Relaxed point defects in V2O5 (Pnma)

Each is one defect in a periodic cell, named by the atoms that it adds and removes. Nearby atoms may have rearranged, and its site needn't be the most stable one. Unless it was free, the lattice is the bulk crystal's, which may come from another functional.

One interstitial Mg atom (MgO60V24, charge +2), loosely relaxed in r2SCAN+rVV10:
85
Lattice="0 0 9.8471 9.8957 0 0 0 10.6649 0" pbc="T T T"
V 3.7 0.833 -0.001
V 3.673 7.998 0.24
O 0.597 2.665 0.306
O 4.219 2.666 0.344
O 0.662 6.205 0.4
O 4.196 6.197 0.408
O 0.662 9.79 0.401
O 4.197 9.799 0.411
V 0.665 0.895 0.96
V 0.664 4.435 0.959
V 0.68 7.998 1.037
O 7.038 2.667 1.074
O 7.062 6.157 1.126
O 7.064 9.837 1.127
O 2.431 1.098 1.313
O 2.431 4.233 1.312
O 2.385 7.997 1.492
Mg 3.362 2.667 2.307
O 9.852 0.955 2.385
O 9.851 4.376 2.384
O 4.852 7.995 2.449
O 9.776 7.998 2.418
O 4.761 1.19 2.693
O 4.76 4.143 2.696
O 7.35 0.929 3.44
O 7.35 4.401 3.44
O 7.332 7.996 3.434
O 2.139 6.107 3.729
O 2.14 9.887 3.727
V 5.623 7.997 3.848
O 2.144 2.666 3.855
V 5.694 0.925 4.002
V 5.694 4.405 4.004
O 5.567 6.2 4.48
O 9.209 6.205 4.475
O 5.565 9.795 4.476
O 9.209 9.79 4.472
O 9.175 2.665 4.588
V 8.641 0.876 4.719
O 5.72 2.665 4.745
V 8.64 4.453 4.72
V 8.663 7.997 4.651
V 1.259 6.211 5.054
V 1.259 9.784 5.051
V 1.224 2.665 5.213
O 0.74 7.997 5.165
O 0.678 0.9 5.312
O 0.678 4.43 5.315
O 4.319 7.997 5.337
O 4.382 0.902 5.501
O 4.383 4.428 5.505
O 7.697 0.812 6.005
O 7.695 4.517 6.006
V 4.26 6.244 6.009
O 7.825 7.998 6.004
V 4.259 9.751 6.006
V 4.286 2.664 6.123
O 2.528 6.238 6.326
O 2.527 9.757 6.325
O 2.529 2.664 6.42
O 0.043 2.664 7.277
O 0.035 6.259 7.322
O 0.034 9.738 7.322
O 4.973 6.315 7.438
O 4.973 9.682 7.435
O 4.966 2.663 7.565
O 7.464 2.665 8.328
O 7.469 6.264 8.387
O 7.468 9.732 8.388
O 2.803 0.779 8.536
O 2.8 4.551 8.535
V 9.184 2.664 8.693
V 9.203 6.236 8.742
V 9.203 9.759 8.743
O 2.799 8 8.756
O 9.241 0.882 9.333
O 9.241 4.449 9.332
O 5.61 0.878 9.408
O 5.609 4.452 9.406
O 9.275 7.998 9.392
O 5.617 7.998 9.55
V 6.173 2.666 9.585
V 6.195 6.228 9.641
V 6.195 9.768 9.643
V 3.697 4.498 9.845

One interstitial Mg atom (MgO60V24), relaxed in r2SCAN+rVV10:
85
Lattice="0 0 9.8471 9.8957 0 0 0 10.6649 0" pbc="T T T"
V 3.703 0.892 0.106
V 3.704 4.459 0.184
V 3.704 7.99 0.187
O 0.705 2.635 0.337
O 4.236 2.662 0.315
O 0.708 9.805 0.338
O 4.235 9.785 0.315
O 0.638 6.22 0.425
O 4.274 6.223 0.405
V 0.816 0.885 0.973
O 7.066 2.526 1.025
V 0.702 4.428 1.007
V 0.702 8.007 1.008
O 7.067 9.918 1.022
O 7.098 6.222 1.16
O 2.416 4.425 1.433
O 2.415 8.023 1.435
O 2.477 0.896 1.462
Mg 7.887 0.89 1.698
O 9.79 0.888 2.334
O 4.976 0.89 2.448
O 4.892 4.401 2.43
O 9.826 4.362 2.405
O 4.893 8.041 2.428
O 9.825 8.079 2.405
O 7.352 4.381 3.478
O 7.352 8.062 3.476
O 7.37 0.89 3.592
O 2.099 2.651 3.789
O 2.107 6.219 3.751
O 2.103 9.795 3.789
V 5.591 0.888 3.928
V 5.627 4.437 3.851
V 5.627 8.004 3.85
O 5.581 6.221 4.449
O 5.568 2.661 4.515
O 9.175 6.222 4.484
O 5.57 9.781 4.514
O 9.168 2.654 4.585
O 9.17 9.791 4.582
V 8.632 4.454 4.747
V 8.633 7.993 4.743
V 8.671 0.89 4.916
V 1.23 2.677 5.127
V 1.234 6.22 5.086
V 1.232 9.764 5.125
O 0.693 0.888 5.35
O 0.68 4.447 5.296
O 4.301 4.448 5.344
O 0.682 7.995 5.291
O 4.3 7.997 5.342
O 4.287 0.89 5.4
V 4.249 2.69 6.002
V 4.252 6.223 5.962
V 4.25 9.755 6.001
O 7.742 4.491 6.069
O 7.744 7.956 6.065
O 7.74 0.887 6.206
O 2.525 6.222 6.335
O 2.533 2.691 6.375
O 2.533 9.751 6.375
O 0.046 6.224 7.339
O 0.076 2.605 7.356
O 5.001 2.713 7.423
O 4.993 6.223 7.379
O 5.003 9.729 7.422
O 0.078 9.837 7.356
O 7.477 2.688 8.329
O 7.479 9.75 8.326
O 7.49 6.221 8.418
O 2.686 0.888 8.719
O 2.821 4.493 8.703
O 2.82 7.952 8.706
V 9.208 2.668 8.758
V 9.218 6.225 8.766
V 9.208 9.78 8.758
O 5.594 0.888 9.291
O 5.671 4.438 9.446
O 9.263 4.427 9.374
O 5.67 8.003 9.445
O 9.264 8.019 9.376
O 9.11 0.89 9.525
V 6.148 2.675 9.503
V 6.149 9.763 9.5
V 6.211 6.219 9.681

One interstitial Mg atom (MgO60V24, charge +1, atomic moments summing to 1 μB), relaxed in r2SCAN+rVV10:
85
Lattice="0 0 9.8471 9.8957 0 0 0 10.6649 0" pbc="T T T"
V 3.673 7.999 0.226
O 0.597 2.665 0.313
O 4.214 2.666 0.342
O 0.664 6.206 0.399
O 4.196 6.198 0.41
O 0.664 9.789 0.4
O 4.197 9.799 0.412
V 0.66 0.895 0.967
V 0.659 4.434 0.966
V 0.679 7.997 1.039
O 7.035 2.667 1.074
O 7.056 6.158 1.135
O 7.058 9.835 1.136
O 2.43 1.081 1.311
O 2.43 4.252 1.31
O 2.385 7.998 1.48
Mg 3.355 2.667 2.288
O 9.852 0.953 2.399
O 9.852 4.378 2.398
O 4.856 7.996 2.447
O 9.782 7.997 2.429
O 4.761 1.195 2.691
O 4.76 4.138 2.693
O 7.35 0.929 3.447
O 7.35 4.403 3.448
O 7.333 7.997 3.437
O 2.144 6.111 3.727
O 2.145 9.883 3.725
O 2.152 2.666 3.845
V 5.624 7.997 3.849
V 5.69 0.927 4.004
V 5.69 4.403 4.006
O 5.573 6.201 4.48
O 9.209 6.207 4.472
O 5.572 9.793 4.477
O 9.209 9.788 4.47
O 9.179 2.665 4.583
V 8.648 0.877 4.72
O 5.724 2.665 4.747
V 8.648 4.453 4.722
V 8.668 7.998 4.65
V 1.258 6.21 5.049
V 1.259 9.784 5.047
V 1.229 2.664 5.203
O 0.739 7.997 5.172
O 0.682 0.892 5.319
O 0.681 4.436 5.321
O 4.317 7.998 5.331
O 4.374 0.898 5.493
O 4.373 4.433 5.496
O 7.706 0.816 6.01
O 7.704 4.513 6.01
V 4.262 6.243 6.004
O 7.826 7.998 6.003
V 4.261 9.753 6.002
V 4.29 2.665 6.124
O 2.53 6.243 6.321
O 2.529 9.752 6.32
O 2.531 2.665 6.408
O 0.047 2.664 7.282
O 0.034 6.259 7.326
O 0.033 9.738 7.326
O 4.974 6.313 7.436
O 4.974 9.684 7.433
O 4.967 2.663 7.57
O 7.466 2.664 8.333
O 7.468 6.261 8.396
O 7.468 9.733 8.397
O 2.789 0.778 8.529
O 2.786 4.551 8.528
V 9.188 2.666 8.7
V 9.204 6.237 8.748
O 2.79 8 8.746
V 9.204 9.76 8.749
O 9.236 0.881 9.336
O 9.236 4.45 9.335
O 5.615 0.877 9.406
O 5.614 4.453 9.404
O 9.269 7.998 9.394
O 5.623 7.998 9.543
V 6.17 2.665 9.583
V 6.188 6.226 9.648
V 6.189 9.768 9.649
V 3.695 0.837 9.834
V 3.694 4.495 9.833

One interstitial Mg atom (MgO60V24, charge +2), relaxed in HSE06:
85
Lattice="0 0 9.8471 9.8957 0 0 0 10.6649 0" pbc="T T T"
V 3.678 7.998 0.18
O 0.593 2.665 0.327
O 4.214 2.665 0.331
O 0.653 6.203 0.402
O 4.193 6.201 0.368
O 0.653 9.793 0.403
O 4.193 9.795 0.371
V 0.672 0.892 0.953
V 0.672 4.438 0.953
V 0.688 7.998 1.016
O 6.974 2.667 1.106
O 6.995 6.159 1.169
O 6.996 9.836 1.17
O 2.44 1.083 1.285
O 2.44 4.248 1.284
O 2.397 7.997 1.418
Mg 3.365 2.666 2.259
O 9.865 0.946 2.355
O 9.865 4.385 2.354
O 9.81 7.997 2.384
O 4.885 7.996 2.477
O 4.766 1.195 2.693
O 4.765 4.137 2.694
O 7.335 0.931 3.511
O 7.336 4.399 3.511
O 7.342 7.997 3.507
O 2.086 6.122 3.691
O 2.086 9.872 3.69
O 2.115 2.666 3.801
V 5.631 7.998 3.861
V 5.673 0.93 3.998
V 5.674 4.401 3.999
O 5.54 6.19 4.461
O 9.206 6.2 4.509
O 5.539 9.806 4.458
O 9.206 9.795 4.508
O 9.184 2.665 4.61
O 5.704 2.665 4.737
V 8.678 7.997 4.701
V 8.65 0.88 4.764
V 8.65 4.449 4.765
V 1.251 6.212 5.016
V 1.252 9.784 5.015
V 1.232 2.665 5.152
O 0.742 7.998 5.154
O 0.69 0.906 5.286
O 0.689 4.424 5.287
O 4.334 7.998 5.324
O 4.388 0.908 5.483
O 4.389 4.423 5.484
V 4.254 6.242 5.972
V 4.253 9.753 5.971
O 7.771 0.827 6.063
V 4.282 2.665 6.095
O 7.77 4.502 6.063
O 7.887 7.998 6.05
O 2.52 2.665 6.346
O 2.528 6.23 6.264
O 2.527 9.765 6.263
O 0.028 2.664 7.34
O 0.018 6.241 7.378
O 4.959 6.315 7.376
O 4.959 9.682 7.375
O 0.018 9.754 7.378
O 4.945 2.664 7.52
O 7.464 2.665 8.398
O 2.859 0.787 8.518
O 2.858 4.542 8.517
O 7.466 6.254 8.458
O 7.466 9.741 8.459
V 9.183 2.665 8.734
O 2.844 7.999 8.701
V 9.198 6.231 8.776
V 9.198 9.764 8.776
O 5.608 0.879 9.423
O 9.252 0.883 9.358
O 9.252 4.447 9.357
O 5.607 4.451 9.42
O 9.291 7.997 9.396
V 6.161 2.666 9.615
O 5.619 7.998 9.556
V 6.181 6.227 9.679
V 6.181 9.769 9.68
V 3.708 0.828 9.831
V 3.708 4.502 9.829

One interstitial Mg atom (MgO60V24, charge +1, atomic moments summing to 1 μB), loosely relaxed in HSE06:
85
Lattice="0 0 9.8471 9.8957 0 0 0 10.6649 0" pbc="T T T"
V 3.663 7.998 0.177
O 0.593 2.665 0.348
O 4.19 2.665 0.31
O 4.174 6.199 0.347
O 4.175 9.797 0.347
O 0.649 6.206 0.422
O 0.649 9.79 0.423
V 0.678 0.894 0.969
O 6.948 2.666 1.048
V 0.678 4.437 0.969
V 0.689 7.998 1.037
O 6.957 6.153 1.153
O 6.959 9.843 1.153
O 2.443 1.076 1.285
O 2.443 4.255 1.284
O 2.4 7.998 1.431
Mg 3.424 2.666 2.266
O 9.866 0.941 2.367
O 9.866 4.39 2.367
O 4.896 7.997 2.433
O 9.818 7.998 2.407
O 4.815 1.181 2.654
O 4.815 4.15 2.654
O 7.339 7.998 3.504
O 7.352 0.925 3.566
O 7.353 4.406 3.566
O 2.172 2.666 3.746
O 2.058 6.154 3.684
O 2.058 9.841 3.683
V 5.626 7.998 3.831
V 5.68 0.928 3.993
V 5.68 4.403 3.993
O 5.539 6.202 4.432
O 5.538 9.793 4.431
O 9.178 6.217 4.507
O 9.178 9.778 4.506
O 9.199 2.665 4.596
O 5.679 2.665 4.703
V 8.654 7.997 4.728
V 8.692 0.875 4.809
V 8.691 4.454 4.81
V 1.237 6.216 5.023
V 1.238 9.779 5.023
V 1.232 2.665 5.071
O 0.696 7.998 5.201
O 0.692 0.841 5.322
O 0.692 4.49 5.323
O 4.332 7.997 5.285
O 4.416 0.88 5.475
O 4.415 4.45 5.474
V 4.257 6.245 5.953
V 4.257 9.75 5.953
O 7.85 0.839 6.133
V 4.276 2.665 6.109
O 7.849 4.49 6.133
O 7.84 7.998 6.068
O 2.54 6.268 6.258
O 2.54 9.727 6.258
O 2.608 2.665 6.355
O 0.072 2.664 7.374
O 0.033 6.266 7.417
O 4.969 6.339 7.359
O 0.033 9.729 7.418
O 4.97 9.656 7.36
O 4.961 2.665 7.544
O 7.48 2.665 8.368
O 2.794 0.787 8.523
O 2.793 4.542 8.523
O 7.466 6.253 8.454
O 7.466 9.742 8.454
V 9.192 2.665 8.744
O 2.801 7.998 8.715
V 9.192 6.234 8.802
V 9.192 9.761 8.802
O 5.586 0.875 9.384
O 9.248 0.883 9.375
O 9.249 4.447 9.374
O 5.585 4.456 9.384
O 9.263 7.998 9.441
V 6.141 2.666 9.547
O 5.6 7.998 9.532
V 6.157 6.225 9.653
V 6.158 9.771 9.654
V 3.686 0.834 9.807
V 3.686 4.497 9.806

One interstitial Mg atom (MgO60V24), relaxed in HSE06:
85
Lattice="0 0 9.8471 9.8957 0 0 0 10.6649 0" pbc="T T T"
V 3.711 0.894 0.058
V 3.717 4.459 0.133
V 3.719 7.994 0.134
O 0.686 2.632 0.343
O 4.227 2.664 0.287
O 0.689 9.811 0.341
O 4.23 9.786 0.285
O 0.624 6.221 0.429
O 4.262 6.225 0.376
V 0.805 0.887 0.97
V 0.709 4.428 0.982
V 0.71 8.01 0.98
O 7.049 2.52 1.093
O 7.049 9.921 1.091
O 7.055 6.219 1.2
O 2.468 0.895 1.393
O 2.422 4.429 1.365
O 2.423 8.023 1.365
Mg 7.908 0.887 1.721
O 9.811 0.886 2.331
O 9.848 4.361 2.363
O 9.848 8.078 2.36
O 4.966 0.885 2.503
O 4.912 4.402 2.473
O 4.912 8.04 2.474
O 7.355 4.391 3.534
O 7.355 8.048 3.533
O 7.374 0.888 3.608
O 2.047 6.218 3.716
O 2.036 2.651 3.76
O 2.043 9.802 3.76
V 5.602 0.887 3.945
V 5.634 4.438 3.872
V 5.634 8.003 3.873
O 5.558 6.22 4.447
O 5.557 2.659 4.513
O 9.17 6.223 4.522
O 5.561 9.782 4.515
O 9.161 2.656 4.61
O 9.165 9.79 4.605
V 8.638 4.455 4.78
V 8.64 7.994 4.777
V 8.677 0.89 4.919
V 1.216 2.677 5.098
V 1.222 6.221 5.051
V 1.219 9.769 5.097
O 0.69 0.89 5.321
O 0.68 4.449 5.263
O 4.313 4.445 5.337
O 0.684 7.997 5.257
O 4.314 7.998 5.339
O 4.304 0.889 5.395
V 4.242 6.221 5.935
V 4.242 2.686 5.978
V 4.243 9.758 5.979
O 7.793 4.489 6.101
O 7.798 7.964 6.1
O 7.788 0.885 6.21
O 2.528 2.687 6.316
O 2.52 6.22 6.275
O 2.529 9.756 6.317
O 4.976 6.219 7.325
O 0.045 2.601 7.384
O 4.979 2.708 7.375
O 0.024 6.221 7.377
O 4.982 9.734 7.375
O 0.048 9.849 7.382
O 7.466 2.681 8.407
O 7.47 9.754 8.407
O 7.49 6.219 8.483
O 2.745 0.887 8.662
O 2.874 4.497 8.656
O 2.875 7.956 8.657
V 9.199 2.664 8.776
V 9.214 6.223 8.789
V 9.201 9.784 8.774
O 5.612 0.887 9.315
O 9.286 4.43 9.375
O 9.287 8.015 9.373
O 9.118 0.889 9.541
O 5.673 4.44 9.476
O 5.675 7.998 9.472
V 6.153 2.666 9.58
V 6.155 9.769 9.578
V 6.203 6.218 9.725
